Relaxed point defects in Cs2Nd2SSe3 (R-3m)

Each is one defect in a periodic cell, named by the atoms that it adds and removes. Nearby atoms may have rearranged, and its site needn't be the most stable one. Unless it was free, the lattice is the bulk crystal's, which may come from another functional.

Nd in place of one S atom (Cs12Nd13S5Se18, charge +3, atomic moments summing to 0.9 μB), loosely relaxed in r2SCAN+rVV10:
48
Lattice="-4.3137 2.4905 8.286 8.6274 -4.9811 8.286 12.9412 7.4716 0" pbc="T T T"
Se 15.176 6.179 2.511
Se 8.763 2.526 2.603
S 4.487 2.558 2.682
Se 11.025 6.384 2.81
Nd 2.526 1.238 4.038
Nd 13.13 4.66 4.038
Nd 4.349 -2.51 4.184
Nd 10.835 1.165 4.236
Nd 6.604 1.292 4.23
Nd 4.406 4.976 4.239
Nd 8.732 4.976 4.217
Nd 11.846 8.099 5.482
Se 8.906 7.657 5.593
S 8.676 -0.019 5.703
Se 4.398 -0.021 5.803
Se 2.183 3.554 5.801
Se 15.16 3.669 5.801
Se 10.951 3.799 5.799
Se 6.601 3.795 5.861
Cs 1.846 -1.065 8.123
Cs 6.533 -1.17 8.23
Cs 17.222 2.392 8.235
Cs 10.726 -1.385 8.325
Cs 8.707 2.394 8.346
Cs -4.27 2.464 8.305
Cs 2.276 6.203 8.345
Cs 6.562 6.35 8.328
Cs 13.009 2.408 8.364
Cs 4.416 2.472 8.366
Cs 0.1 2.759 8.511
Cs 10.595 6.002 8.51
S 16.619 5.345 10.616
Se 6.518 1.138 10.92
Se 10.823 1.111 10.888
Se 2.139 1.338 10.864
Se 15.209 1.25 10.921
Se 12.849 4.948 10.869
S 8.651 4.796 10.964
Se 8.614 -2.772 11.091
Nd 5.802 -3.346 11.471
Nd 4.207 0.113 12.449
Nd 14.955 3.767 12.444
Nd 8.688 -0.087 12.503
Nd 10.804 3.593 12.516
Se 6.446 -1.578 13.874
S 12.979 2.458 13.985
Se 8.638 2.346 14.147
Se 15.125 6.205 14.115

Nd in place of one S atom (Cs12Nd13S5Se18, charge +5), loosely relaxed in r2SCAN+rVV10:
48
Lattice="-4.3137 2.4905 8.286 8.6274 -4.9811 8.286 12.9412 7.4716 0" pbc="T T T"
S 4.733 2.749 2.515
Se 8.772 2.545 2.622
Se 1.948 -1.124 2.726
Se 11 6.346 2.799
Nd 2.824 1.644 3.829
Nd 12.931 4.197 3.81
Nd 4.289 -2.477 4.221
Nd 6.662 1.298 4.202
Nd 4.48 5.118 4.225
Nd 8.652 4.978 4.268
Nd 12.976 7.435 4.418
S 8.615 -0.047 5.698
Se 4.226 0.094 5.719
Se 10.933 3.733 5.744
Se 14.965 3.764 5.713
Se 8.705 7.579 5.725
Se 2.237 3.619 5.754
Se 6.563 3.763 5.85
Cs 10.711 -1.286 8.284
Cs 6.423 -1.193 8.257
Cs 8.693 2.265 8.269
Cs 17.183 2.506 8.255
Cs 2.379 6.286 8.276
Cs 6.468 6.303 8.279
Cs 14.929 6.322 8.299
Cs 12.961 2.419 8.369
Cs 4.388 2.506 8.37
Cs 0.021 2.71 8.384
Cs 10.604 6.095 8.382
S 3.916 -2.261 10.748
S 8.615 4.476 10.796
Se 6.49 1.096 10.899
Se 10.808 1.091 10.911
Se 2.04 1.331 10.851
Se 15.234 1.306 10.897
Se 12.806 5.038 10.853
Se 8.631 -2.745 11.103
Nd 5.815 -3.357 12.097
Nd 4.17 0.125 12.449
Nd 14.919 3.797 12.449
Nd 6.433 3.523 12.509
Nd 10.833 3.54 12.491
Nd 8.642 -0.022 12.56
Se 6.409 -1.365 14.011
S 12.975 2.523 13.986
Se 8.645 2.397 14.139
Se 15.022 6.268 14.074
Cs 4.238 -2.444 16.481

Nd in place of one S atom (Cs12Nd13S5Se18, charge -1, atomic moments summing to 0.9 μB), relaxed in r2SCAN+rVV10:
48
Lattice="-4.3137 2.4905 8.286 8.6274 -4.9811 8.286 12.9412 7.4716 0" pbc="T T T"
Se 10.774 6.072 2.329
Se 2.154 -1.243 2.459
Se 8.663 2.444 2.513
S 4.366 2.549 2.699
Nd 2.184 1.276 4.05
Nd 8.706 4.958 4.108
Nd 12.926 4.981 4.113
Nd 6.519 1.23 4.187
Nd 4.353 4.976 4.169
S 8.653 -0.054 5.655
Se 4.296 -0.012 5.718
Se 15.12 3.752 5.727
Se 8.861 7.503 5.656
Se 2.171 3.712 5.8
Se 6.543 3.73 5.76
Se 10.783 3.702 5.79
Nd 11.712 8.165 6.377
Cs 10.891 -1.277 8.208
Cs 6.421 -1.234 8.229
Cs 17.226 2.501 8.231
Cs 6.557 6.154 8.226
Cs 4.363 2.445 8.281
Cs 8.644 2.383 8.293
Cs 12.996 2.494 8.275
Cs 2.288 6.285 8.279
Cs 15.036 6.253 8.274
Cs 0.198 2.876 8.596
Cs 10.543 5.886 8.568
Se 8.755 -2.417 10.595
Se 2.194 1.245 10.836
Se 6.493 1.202 10.817
Se 10.833 1.227 10.801
Se 15.135 1.234 10.826
Se 12.964 4.941 10.822
S 17.081 5.071 10.755
S 8.605 4.919 11.016
Nd 6.403 -3.684 11.807
Nd 8.682 -0.064 12.396
Nd 4.34 -0.045 12.417
Nd 15.145 3.744 12.409
Nd 12.933 7.459 12.381
Nd 6.498 3.688 12.459
Nd 10.818 3.715 12.455
Se 6.55 -1.465 13.944
S 13.01 2.483 13.925
Se 2.168 -1.244 14.039
Se 8.693 2.426 14.053
Cs 17.236 4.958 16.53

Nd in place of one S atom (Cs12Nd13S5Se18, charge -3), loosely relaxed in r2SCAN+rVV10:
48
Lattice="-4.3137 2.4905 8.286 8.6274 -4.9811 8.286 12.9412 7.4716 0" pbc="T T T"
Se 10.733 6.18 2.393
Se 15.158 6.186 2.402
Se 8.615 2.478 2.477
S 4.316 2.533 2.665
Nd 4.27 -2.461 4.121
Nd -2.085 1.207 4.086
Nd 2.068 1.196 4.145
Nd 6.441 1.238 4.131
Nd 8.667 4.997 4.107
Nd 12.949 5.038 4.101
S 8.626 -0.015 5.615
Se 6.475 3.737 5.744
Se 10.726 3.68 5.745
Se 8.588 7.444 5.737
Se 4.37 -0.014 5.765
Se 15.131 3.695 5.761
Se 2.168 3.813 5.763
Nd 0.007 0.042 6.166
Cs 15.131 -1.181 8.248
Cs 8.599 2.416 8.244
Cs 4.242 2.459 8.236
Cs 12.931 2.568 8.231
Cs 8.693 9.921 8.248
Cs 6.476 -1.274 8.25
Cs 10.825 -1.221 8.26
Cs 17.277 2.497 8.254
Cs 6.469 6.182 8.262
Cs 2.389 -1.358 8.411
Cs 0.025 2.8 8.432
Cs 10.535 6.077 8.394
Se 8.642 -2.42 10.662
Se 2.152 1.245 10.796
Se 6.45 1.222 10.767
Se 10.791 1.25 10.769
Se 15.095 1.264 10.766
Se 12.933 4.987 10.788
S 8.603 4.938 10.93
S 17.276 4.965 10.931
Nd 8.632 -0.059 12.396
Nd 4.329 -0.021 12.426
Nd 12.925 -0.002 12.419
Nd 6.457 3.741 12.4
Nd 15.12 3.73 12.417
Nd 10.782 3.752 12.411
S 12.952 2.507 13.911
Se 6.487 -1.214 14.037
Se 8.627 2.484 14.021
Se 15.104 6.217 14.038

Nd in place of one S atom (Cs12Nd13S5Se18, charge +2, atomic moments summing to 0.4 μB), loosely relaxed in r2SCAN+rVV10:
48
Lattice="-4.3137 2.4905 8.286 8.6274 -4.9811 8.286 12.9412 7.4716 0" pbc="T T T"
Cs 6.581 3.759 0.04
Se 10.836 6.126 2.435
Se 15.112 6.216 2.505
Se 8.691 2.45 2.569
S 4.407 2.559 2.739
Nd 2.321 1.285 4.031
Nd 12.988 4.81 4.029
Nd 8.702 4.925 4.139
Nd 4.316 -2.492 4.162
Nd 6.544 1.236 4.228
Nd 10.804 1.177 4.222
Nd 4.38 4.995 4.23
S 8.665 -0.048 5.683
Se 8.903 7.519 5.651
Se 4.297 -0.004 5.757
Se 2.145 3.627 5.797
Se 6.57 3.736 5.808
Se 15.093 3.743 5.755
Se 10.875 3.788 5.795
Nd -1.303 0.764 6.308
Cs 10.836 -1.28 8.25
Cs 6.46 -1.174 8.22
Cs 17.19 2.457 8.223
Cs 8.669 2.378 8.323
Cs 13.009 2.448 8.327
Cs 4.376 2.451 8.325
Cs 6.533 6.195 8.252
Cs 14.981 6.292 8.264
Cs 0.177 2.882 8.621
Cs 10.546 5.879 8.613
Se 8.734 -2.486 10.719
S 4.035 -2.331 10.767
Se 6.506 1.192 10.888
Se 10.855 1.206 10.855
Se 15.162 1.239 10.896
Se 2.175 1.261 10.865
Se 12.938 4.953 10.868
S 8.622 4.864 11.018
Nd 19.194 3.857 11.642
Nd 4.281 0.012 12.439
Nd 8.71 -0.035 12.421
Nd 15.074 3.753 12.442
Nd 10.829 3.668 12.513
Se 6.559 -1.499 13.935
S 13.001 2.481 13.973
Se 8.671 2.403 14.09
Se 15.116 6.214 14.077
Cs 17.259 4.977 16.548

Nd in place of one S atom (Cs12Nd13S5Se18, charge +4, atomic moments summing to 0.5 μB), loosely relaxed in r2SCAN+rVV10:
48
Lattice="-4.3137 2.4905 8.286 8.6274 -4.9811 8.286 12.9412 7.4716 0" pbc="T T T"
Se 8.79 2.522 2.611
S 4.565 2.612 2.64
Se 2.063 -1.189 2.751
Se 11.026 6.354 2.766
Nd 2.631 1.41 4
Nd 13.037 4.487 3.998
Nd 6.644 1.302 4.234
Nd 4.453 5.026 4.25
Nd 8.732 4.963 4.221
Nd 17.238 4.988 4.236
Nd 11.952 8.035 5.181
Se 9.01 7.656 5.575
S 8.668 -0.042 5.719
Se 4.383 0.044 5.801
Se 2.192 3.586 5.832
Se 15.092 3.65 5.8
Se 10.932 3.781 5.83
Se 6.61 3.796 5.87
Cs 14.79 6.401 8.116
Cs 6.526 -1.154 8.235
Cs 17.203 2.395 8.234
Cs 10.734 -1.375 8.319
Cs 8.703 2.361 8.348
Cs -4.255 2.456 8.286
Cs 2.304 6.225 8.348
Cs 6.554 6.332 8.319
Cs 12.995 2.409 8.387
Cs 4.413 2.484 8.388
Cs 0.029 2.693 8.512
Cs 10.617 6.099 8.512
S 16.601 5.356 10.611
Se 6.5 1.102 10.943
Se 10.838 1.085 10.897
Se 2.1 1.332 10.885
Se 15.236 1.29 10.942
S 8.646 4.699 10.926
Se 12.836 4.988 10.88
Se 8.639 -2.765 11.054
Nd 5.774 -3.332 11.442
Nd 8.695 -0.085 12.509
Nd 4.175 0.102 12.459
Nd 6.499 3.591 12.536
Nd 10.823 3.555 12.518
Nd 14.937 3.805 12.456
Se 6.499 -1.673 13.862
S 12.996 2.474 14.003
Se 15.103 6.221 14.144
Se 8.643 2.338 14.154

Nd in place of one S atom (Cs12Nd13S5Se18, charge -2, atomic moments summing to 0.5 μB), relaxed in r2SCAN+rVV10:
48
Lattice="-4.3137 2.4905 8.286 8.6274 -4.9811 8.286 12.9412 7.4716 0" pbc="T T T"
Se 10.772 6.07 2.313
Se 8.658 2.439 2.507
Se 15.088 6.23 2.471
S 4.35 2.552 2.686
Nd 2.168 1.279 4.058
Nd 8.711 4.969 4.103
Nd 12.92 4.995 4.127
Nd 6.51 1.228 4.183
Nd 4.351 4.973 4.16
Se 4.293 -0.009 5.73
S 8.653 -0.046 5.655
Se 15.125 3.749 5.729
Se 8.848 7.498 5.673
Se 2.186 3.72 5.813
Se 6.549 3.724 5.759
Se 10.782 3.708 5.801
Nd 11.707 8.144 6.354
Cs 10.91 -1.277 8.212
Cs 6.418 -1.239 8.237
Cs 17.23 2.509 8.238
Cs 6.543 6.147 8.219
Cs 2.119 -1.21 8.28
Cs 4.367 2.445 8.283
Cs 8.643 2.381 8.293
Cs 12.993 2.493 8.272
Cs 2.293 6.286 8.274
Cs 0.201 2.86 8.583
Cs 10.521 5.898 8.568
Se 8.753 -2.411 10.558
Se 2.192 1.246 10.823
Se 6.49 1.208 10.819
Se 10.829 1.226 10.791
Se 15.133 1.235 10.819
Se 12.961 4.95 10.804
S 17.098 5.07 10.763
S 8.592 4.932 11.019
Nd 6.426 -3.693 11.838
Nd 4.344 -0.052 12.418
Nd 8.68 -0.086 12.397
Nd 10.816 3.713 12.45
Nd 15.156 3.744 12.403
Nd 12.941 7.462 12.386
Nd 6.505 3.685 12.465
S 13.005 2.484 13.919
Se 6.547 -1.463 13.964
Se 2.168 -1.246 14.043
Se 8.702 2.419 14.063
Cs 17.238 4.957 16.531

Nd in place of one Se atom (Cs12Nd13S6Se17, charge +1, atomic moments summing to 1.2 μB), loosely relaxed in r2SCAN+rVV10:
48
Lattice="-4.3137 2.4905 8.286 8.6274 -4.9811 8.286 12.9412 7.4716 0" pbc="T T T"
Se 15.056 6.005 2.387
Se 10.731 6.23 2.509
Se 8.597 2.496 2.552
S 4.127 2.605 2.98
Nd 1.883 0.953 3.837
Nd 4.279 -2.47 4.131
Nd 12.843 4.919 4.114
Nd 8.597 5.004 4.13
Nd 6.507 1.225 4.177
Nd 10.787 1.211 4.204
S 12.868 7.441 5.582
S 8.593 0.021 5.681
Se 4.201 0.075 5.721
Se 10.716 3.711 5.749
Se 6.347 3.799 5.722
Se 15.064 3.782 5.74
Se 8.571 7.478 5.737
Nd 3.421 3.005 5.814
Cs 12.918 2.559 8.244
Cs 17.311 2.617 8.227
Cs 10.712 6.122 8.224
Cs 10.801 -1.253 8.32
Cs 2.084 -1.199 8.259
Cs 6.422 -1.188 8.278
Cs 15.159 -1.158 8.278
Cs -0.039 2.41 8.276
Cs 8.561 2.504 8.279
Cs 6.401 6.271 8.264
Cs 4.582 2.344 8.75
Se 15.264 1.397 10.673
Se 8.514 -2.456 10.752
Se 2.142 1.272 10.835
Se 10.699 1.33 10.754
Se 12.918 5.029 10.794
S 4.297 -2.404 10.949
S 8.548 4.951 10.948
Se 6.592 1.179 10.951
Nd 13.059 0.391 12.131
Nd 19.347 3.743 12.414
Nd 10.753 3.793 12.414
Nd 15.101 3.856 12.403
Nd 8.72 -0.051 12.515
Nd 4.348 0.017 12.49
S 12.934 2.572 13.876
Se 2.147 -1.171 14.034
Se 6.497 -1.265 14.08
Se 8.659 2.483 14.079
Cs 17.189 4.968 16.53

Nd in place of one Se atom (Cs12Nd13S6Se17, charge +3), loosely relaxed in r2SCAN+rVV10:
48
Lattice="-4.3137 2.4905 8.286 8.6274 -4.9811 8.286 12.9412 7.4716 0" pbc="T T T"
S 4.598 2.313 2.147
Se 8.667 2.54 2.505
Se 10.82 6.289 2.584
Nd 6.52 1.222 4.003
Nd 12.782 4.712 4.14
Nd 8.655 5.019 4.086
Nd 1.628 0.311 4.233
Nd 10.686 1.226 4.191
Nd 3.251 3.119 4.187
Nd 10.723 8.724 4.294
Se 4.143 0.284 5.599
Se 6.137 3.747 5.606
S 8.547 0.044 5.653
Se 10.636 3.637 5.768
Se 15.056 3.824 5.789
Se 8.528 7.457 5.782
S 12.562 7.169 5.876
Cs 8.593 -4.902 8.339
Cs 6.438 -1.146 8.262
Cs 15.261 -1.064 8.261
Cs -0.074 2.252 8.255
Cs 8.528 2.475 8.256
Cs 12.857 2.488 8.342
Cs 17.444 2.845 8.318
Cs 10.576 5.895 8.316
Cs 15.087 6.17 8.343
Cs 6.512 6.265 8.346
Cs 10.701 -1.195 8.361
Cs 4.219 2.551 8.355
Se 15.407 1.537 10.623
Se 10.689 8.305 10.62
Se 2.138 1.187 10.799
Se 6.418 1.281 10.757
Se 12.909 4.923 10.866
S 4.447 -2.35 11.013
S 8.577 4.797 11.017
Se 8.96 -2.452 11.272
Se 10.926 0.943 11.283
Nd 8.347 0.165 12.438
Nd 15.253 4.019 12.427
Nd 12.914 7.428 12.376
Nd 4.293 0.091 12.479
Nd 13.494 0.94 12.539
Nd 10.761 3.787 12.583
Se 6.46 -1.187 14.139
Se 2.168 -1.055 14.053
Se 8.57 2.482 14.134
S 13.016 2.981 14.176

Nd in place of one Se atom (Cs12Nd13S6Se17, charge +5), loosely relaxed in r2SCAN+rVV10:
48
Lattice="-4.3137 2.4905 8.286 8.6274 -4.9811 8.286 12.9412 7.4716 0" pbc="T T T"
Se 15.132 5.949 2.425
Se 10.95 6.266 2.533
Se 8.467 2.514 2.578
Nd 10.661 1.344 4.077
Nd 12.962 4.767 4.127
Nd 8.805 5.032 4.147
Nd 2.097 0.612 4.202
Nd -2.097 1.212 4.153
Nd 6.527 1.212 4.446
S 3.576 2.915 4.618
S 8.659 -0.017 5.664
Se 10.84 3.646 5.75
S 12.957 7.378 5.705
Se 4.328 -0.245 5.831
Se 15.125 3.609 5.772
Se 6.693 3.848 5.828
Se 8.755 7.514 5.778
Cs 3.899 2.732 8.019
Cs 10.77 -1.232 8.108
Cs 6.488 -1.348 8.243
Cs 8.729 2.53 8.246
Cs 15.298 -1.005 8.287
Cs -0.11 2.202 8.287
Cs 12.947 2.339 8.251
Cs 17.445 2.609 8.279
Cs 10.788 6.006 8.279
Cs 15.149 6.114 8.371
Cs 6.602 6.242 8.372
Se 5.868 1.594 10.324
Se 15.356 1.356 10.717
Se 12.994 4.819 10.824
Se 2.058 1.382 10.853
S 4.475 -2.406 10.988
Se 8.918 -2.388 11.011
Se 10.845 0.947 11.005
S 8.639 4.804 10.992
Nd 7.916 0.418 11.495
Nd 4.162 0.062 12.359
Nd 10.845 3.699 12.441
Nd 15.302 3.832 12.419
Nd 12.989 7.303 12.429
Nd 13.454 0.371 12.49
Nd 9.957 -0.762 13.216
Se 6.868 -1.072 13.782
Se 8.682 2.059 13.791
Se 2.26 -1.242 14.035
S 13.038 2.532 13.992
Cs 4.444 -2.416 16.538

Nd in place of one Se atom (Cs12Nd13S6Se17, charge -1, atomic moments summing to 0.7 μB), relaxed in r2SCAN+rVV10:
48
Lattice="-4.3137 2.4905 8.286 8.6274 -4.9811 8.286 12.9412 7.4716 0" pbc="T T T"
Cs 0.07 0.001 0.055
Se 8.632 2.526 2.522
Se 15.164 6.055 2.512
Se 10.778 6.209 2.508
S 4.457 2.475 2.69
Nd 2.38 1.004 4.101
Nd 10.809 1.29 4.122
Nd 8.607 4.995 4.142
Nd 4.402 -2.517 4.212
Nd 6.548 1.23 4.204
Nd 12.958 5.006 4.169
S 0.023 0.009 5.593
Nd 0.759 2.816 5.562
S 8.716 -0.005 5.658
Se 10.775 3.753 5.75
Se 6.454 3.759 5.78
Se 15.137 3.76 5.793
Se 8.657 7.469 5.802
Se 4.497 -0.091 5.872
Cs 4.248 2.518 8.249
Cs 6.608 -1.303 8.342
Cs 10.906 -1.234 8.308
Cs 2.17 -1.149 8.259
Cs 8.628 2.5 8.266
Cs 17.242 2.486 8.302
Cs 12.974 2.563 8.293
Cs 6.492 6.225 8.297
Cs 10.821 6.17 8.275
Cs -0.045 2.571 8.686
Se 6.383 1.318 10.704
Se 15.05 1.211 10.812
Se 10.823 1.341 10.756
Se 13.005 5.003 10.829
S 4.318 -2.483 10.943
Se 2.212 1.234 10.868
S 8.637 5.001 10.922
Se 8.762 -2.471 10.96
Nd 8.544 0.267 12.299
Nd 12.868 -0.035 12.426
Nd 15.109 3.701 12.44
Nd 19.372 3.709 12.405
Nd 10.796 3.791 12.415
Nd 4.382 -0.014 12.454
S 12.938 2.463 13.91
Se 6.54 -1.232 14.072
Se 8.654 2.615 14.072
Se 15.171 6.173 14.097
Cs 10.79 1.278 16.546

Nd in place of one Se atom (Cs12Nd13S6Se17, charge -3), relaxed in r2SCAN+rVV10:
48
Lattice="-4.3137 2.4905 8.286 8.6274 -4.9811 8.286 12.9412 7.4716 0" pbc="T T T"
Se 8.638 2.479 2.524
Se 10.764 6.193 2.505
S 4.379 2.435 2.551
Se 15.075 6.203 2.553
Nd 4.31 -2.467 4.143
Nd -2.117 1.248 4.139
Nd 6.437 1.253 4.119
Nd 8.586 4.957 4.146
Nd 12.925 4.975 4.139
Nd 2.168 1.355 4.154
Nd 4.181 4.895 4.189
S 8.655 -0.029 5.631
S 12.866 7.389 5.637
Se 4.36 -0.043 5.778
Se 6.522 3.697 5.777
Se 10.772 3.712 5.769
Se 15.108 3.736 5.761
Se 8.623 7.446 5.765
Nd 2.159 3.75 6.201
Cs 2.122 -1.164 8.223
Cs 6.374 6.199 8.228
Cs 10.875 -1.308 8.301
Cs 6.509 -1.234 8.275
Cs 8.628 2.433 8.272
Cs 12.975 2.505 8.284
Cs 17.25 2.541 8.303
Cs 10.742 6.175 8.3
Cs 8.624 9.908 8.291
Cs 15.104 -1.045 8.397
Cs -0.187 2.39 8.367
Cs 4.497 2.39 8.37
Se 8.583 -2.546 10.708
Se 10.797 1.301 10.702
Se 2.157 1.225 10.801
Se 6.537 1.195 10.839
Se 12.954 4.989 10.796
S 4.313 -2.483 10.927
Se 15.074 1.263 10.852
S 8.61 4.95 10.922
Nd 4.356 -0.019 12.431
Nd 6.503 3.687 12.438
Nd 10.791 3.678 12.429
Nd 15.08 3.727 12.444
Nd 8.769 -0.092 12.453
S 12.956 2.581 13.94
Se 6.437 -1.282 14.059
Se 2.165 -1.24 14.063
Se 8.642 2.509 14.067

Nd in place of one Se atom (Cs12Nd13S6Se17, charge +2, atomic moments summing to 0.7 μB), relaxed in r2SCAN+rVV10:
48
Lattice="-4.3137 2.4905 8.286 8.6274 -4.9811 8.286 12.9412 7.4716 0" pbc="T T T"
Se 15.066 5.991 2.377
Se 8.586 2.493 2.547
Se 10.739 6.23 2.524
S 4.052 2.646 2.995
Nd 1.892 0.88 3.842
Nd 12.84 4.896 4.119
Nd 8.618 5.006 4.132
Nd 17.231 4.978 4.135
Nd 6.527 1.217 4.186
Nd 10.785 1.235 4.203
S 12.879 7.431 5.589
S 8.588 0.025 5.67
Se 4.203 0.104 5.724
Nd 3.409 3.014 5.736
Se 6.326 3.783 5.726
Se 15.071 3.784 5.744
Se 8.574 7.472 5.74
Se 10.71 3.71 5.752
Cs 12.91 2.563 8.245
Cs 17.327 2.617 8.23
Cs 10.717 6.107 8.229
Cs 2.101 -1.211 8.273
Cs 6.427 -1.208 8.292
Cs 10.764 -1.231 8.319
Cs -0.022 2.414 8.262
Cs 8.575 2.513 8.29
Cs 6.419 6.26 8.274
Cs 4.559 2.355 8.707
Se 15.283 1.396 10.659
Se 8.558 -2.453 10.805
Se 2.135 1.286 10.833
Se 10.718 1.293 10.805
Se 12.92 5.022 10.808
Se 6.535 1.211 10.912
S 4.315 -2.407 10.956
S 8.558 4.941 10.956
Nd 13.129 0.416 12.129
Nd 8.601 0.018 12.439
Nd 19.352 3.74 12.428
Nd 10.757 3.793 12.428
Nd 15.121 3.869 12.406
Nd 4.325 0.009 12.489
S 12.947 2.565 13.879
Se 2.146 -1.166 14.038
Se 6.504 -1.244 14.084
Se 8.647 2.464 14.084
Cs 10.849 1.306 16.548
Cs 17.181 4.975 16.533

Nd in place of one Se atom (Cs12Nd13S6Se17, charge +4, atomic moments summing to 0.6 μB), loosely relaxed in r2SCAN+rVV10:
48
Lattice="-4.3137 2.4905 8.286 8.6274 -4.9811 8.286 12.9412 7.4716 0" pbc="T T T"
S 4.628 2.303 2.098
Se 14.956 5.804 2.367
Se 8.664 2.558 2.517
Se 10.817 6.279 2.588
Nd 6.55 1.202 3.984
Nd 3.287 3.09 4.107
Nd 12.754 4.653 4.141
Nd 8.669 5.041 4.091
Nd 1.62 0.294 4.24
Nd 10.691 1.229 4.193
Nd 10.722 8.716 4.296
S 8.545 0.05 5.641
Se 4.115 0.337 5.588
Se 6.075 3.741 5.591
Se 10.608 3.635 5.777
Se 15.052 3.812 5.794
Se 8.54 7.474 5.786
S 12.583 7.126 5.852
Cs 8.491 2.484 8.249
Cs 8.582 -4.891 8.344
Cs 10.684 -1.185 8.342
Cs 6.419 -1.124 8.257
Cs 15.287 -1.009 8.262
Cs -0.107 2.208 8.258
Cs 12.842 2.491 8.346
Cs 17.44 2.833 8.318
Cs 10.59 5.898 8.317
Cs 15.098 6.163 8.346
Cs 6.529 6.26 8.348
Cs 4.197 2.559 8.376
Se 15.394 1.584 10.656
Se 2.119 1.181 10.806
Se 6.42 1.28 10.776
Se 12.916 4.93 10.872
S 4.475 -2.347 11.009
S 8.589 4.772 11.007
Se 9.002 -2.456 11.298
Se 10.948 0.909 11.308
Nd 15.288 4.069 12.428
Nd 12.908 7.406 12.381
Nd 4.288 0.094 12.48
Nd 8.342 0.167 12.47
Nd 13.502 0.952 12.537
Nd 10.76 3.8 12.583
Se 6.455 -1.197 14.137
Se 2.16 -1.036 14.063
Se 8.58 2.486 14.134
S 13.063 2.982 14.147

Nd in place of one Se atom (Cs12Nd13S6Se17, charge -2, atomic moments summing to 0.4 μB), loosely relaxed in r2SCAN+rVV10:
48
Lattice="-4.3137 2.4905 8.286 8.6274 -4.9811 8.286 12.9412 7.4716 0" pbc="T T T"
Se 8.642 2.474 2.524
Se 10.751 6.195 2.509
Se 15.065 6.227 2.549
S 4.366 2.443 2.58
Nd -2.123 1.241 4.144
Nd 6.45 1.247 4.113
Nd 8.594 4.956 4.147
Nd 12.916 4.975 4.137
Nd 4.319 -2.468 4.15
Nd 2.137 1.328 4.167
S 8.647 -0.02 5.626
S 12.871 7.388 5.64
Se 4.339 -0.011 5.77
Se 6.472 3.706 5.761
Se 10.76 3.71 5.76
Se 15.104 3.745 5.753
Se 8.613 7.447 5.758
Nd 2.225 3.688 6.209
Cs 2.124 -1.172 8.232
Cs 6.37 6.214 8.227
Cs 10.838 -1.289 8.301
Cs 6.495 -1.236 8.279
Cs 8.611 2.454 8.274
Cs 12.966 2.512 8.273
Cs 17.257 2.539 8.294
Cs 10.734 6.177 8.299
Cs 8.619 9.909 8.282
Cs 15.083 -1.105 8.382
Cs -0.14 2.41 8.368
Cs 4.507 2.372 8.405
Se 8.579 -2.552 10.714
Se 10.797 1.308 10.703
Se 2.166 1.225 10.807
Se 15.066 1.257 10.83
Se 12.945 5.011 10.798
S 4.319 -2.478 10.941
Se 6.566 1.18 10.851
S 8.608 4.95 10.943
Nd 4.367 -0.016 12.44
Nd 6.503 3.681 12.442
Nd 10.79 3.691 12.429
Nd 15.084 3.736 12.427
Nd 8.801 -0.113 12.454
Nd 12.829 -0.045 12.452
S 12.96 2.572 13.917
Se 6.472 -1.272 14.066
Se 2.168 -1.236 14.052
Se 8.647 2.482 14.07

Nd in place of one Cs atom (Cs11Nd13S6Se18, charge +2), loosely relaxed in r2SCAN+rVV10:
48
Lattice="-4.3137 2.4905 8.286 8.6274 -4.9811 8.286 12.9412 7.4716 0" pbc="T T T"
Se 2.207 -1.166 2.328
Se 8.648 2.508 2.543
Se 10.814 6.256 2.596
S 4.282 2.554 2.658
Nd 2.225 1.25 4.027
Nd 6.454 1.288 4.096
Nd 12.967 4.865 4.054
Nd 10.767 1.234 4.177
Nd 4.376 5.021 4.187
Nd 8.649 4.98 4.18
S 8.579 -0.022 5.578
Se 4.298 -0.005 5.69
Se 10.84 3.742 5.744
Se 15.107 3.778 5.715
Se 6.491 3.731 5.77
Se 8.639 7.484 5.781
S 0.036 0.176 5.876
Se 2.034 3.606 5.999
Nd 0.031 2.279 7.536
Cs 6.465 -1.217 8.264
Cs 10.74 -1.181 8.32
Cs 15.111 -1.193 8.344
Cs 4.469 2.479 8.309
Cs 8.657 2.462 8.297
Cs 12.958 2.477 8.3
Cs 17.246 2.498 8.289
Cs 21.419 2.539 8.286
Cs 10.706 6.095 8.318
Cs 15.207 6.092 8.311
Cs 6.47 6.242 8.303
Se 2.04 1.329 10.58
Se 12.943 4.965 10.817
Se 8.605 -2.47 10.858
Se 6.487 1.192 10.886
Se 10.781 1.202 10.91
Se 15.095 1.254 10.87
S 4.341 -2.453 11.014
S 8.625 4.967 10.965
Nd 4.179 0.086 12.336
Nd 12.908 7.486 12.338
Nd 19.353 3.754 12.418
Nd 8.624 0.015 12.459
Nd 10.805 3.726 12.473
Nd 15.087 3.753 12.471
S 12.943 2.488 13.949
Se 2.123 -1.167 13.992
Se 8.625 2.468 14.066
Se 6.64 -1.361 14.319

Nd in place of one Cs atom (Cs11Nd13S6Se18, charge +1, atomic moments summing to 0.5 μB), relaxed in r2SCAN+rVV10:
48
Lattice="-4.3137 2.4905 8.286 8.6274 -4.9811 8.286 12.9412 7.4716 0" pbc="T T T"
Cs 6.472 3.739 0.056
Se 2.236 -1.154 2.297
Se 8.651 2.509 2.547
Se 10.793 6.254 2.569
S 4.292 2.543 2.665
Nd 2.215 1.254 4.042
Nd 6.471 1.257 4.098
Nd 12.969 4.957 4.089
Nd 10.778 1.242 4.176
Nd 4.349 5.008 4.192
Nd 8.652 4.987 4.174
Nd 10.755 8.729 4.207
S 8.596 -0.013 5.603
Se 4.313 -0.006 5.699
Se 15.122 3.782 5.714
S 0.061 0.106 5.791
Se 6.486 3.728 5.769
Se 10.843 3.754 5.751
Se 8.621 7.47 5.794
Se 1.998 3.589 5.975
Nd -0.054 2.26 7.525
Cs 6.456 -1.224 8.278
Cs 10.765 -1.2 8.323
Cs 4.403 2.479 8.306
Cs 8.655 2.472 8.297
Cs 12.967 2.488 8.298
Cs 17.241 2.502 8.304
Cs 21.435 2.54 8.284
Cs 10.716 6.113 8.316
Cs 15.179 6.142 8.298
Cs 6.472 6.234 8.314
Se 2.097 1.289 10.645
Se 12.943 4.967 10.811
Se 8.589 -2.473 10.853
Se 6.496 1.213 10.858
Se 10.781 1.222 10.89
Se 15.08 1.234 10.865
S 4.331 -2.481 10.993
S 8.628 5.001 10.98
Nd -0.006 0.022 12.336
Nd 4.263 0.03 12.394
Nd 8.628 0.01 12.462
Nd 10.8 3.743 12.467
Nd 15.098 3.754 12.459
Se 2.127 -1.181 14.009
S 12.941 2.483 13.95
Se 8.636 2.482 14.07
Se 6.566 -1.285 14.232
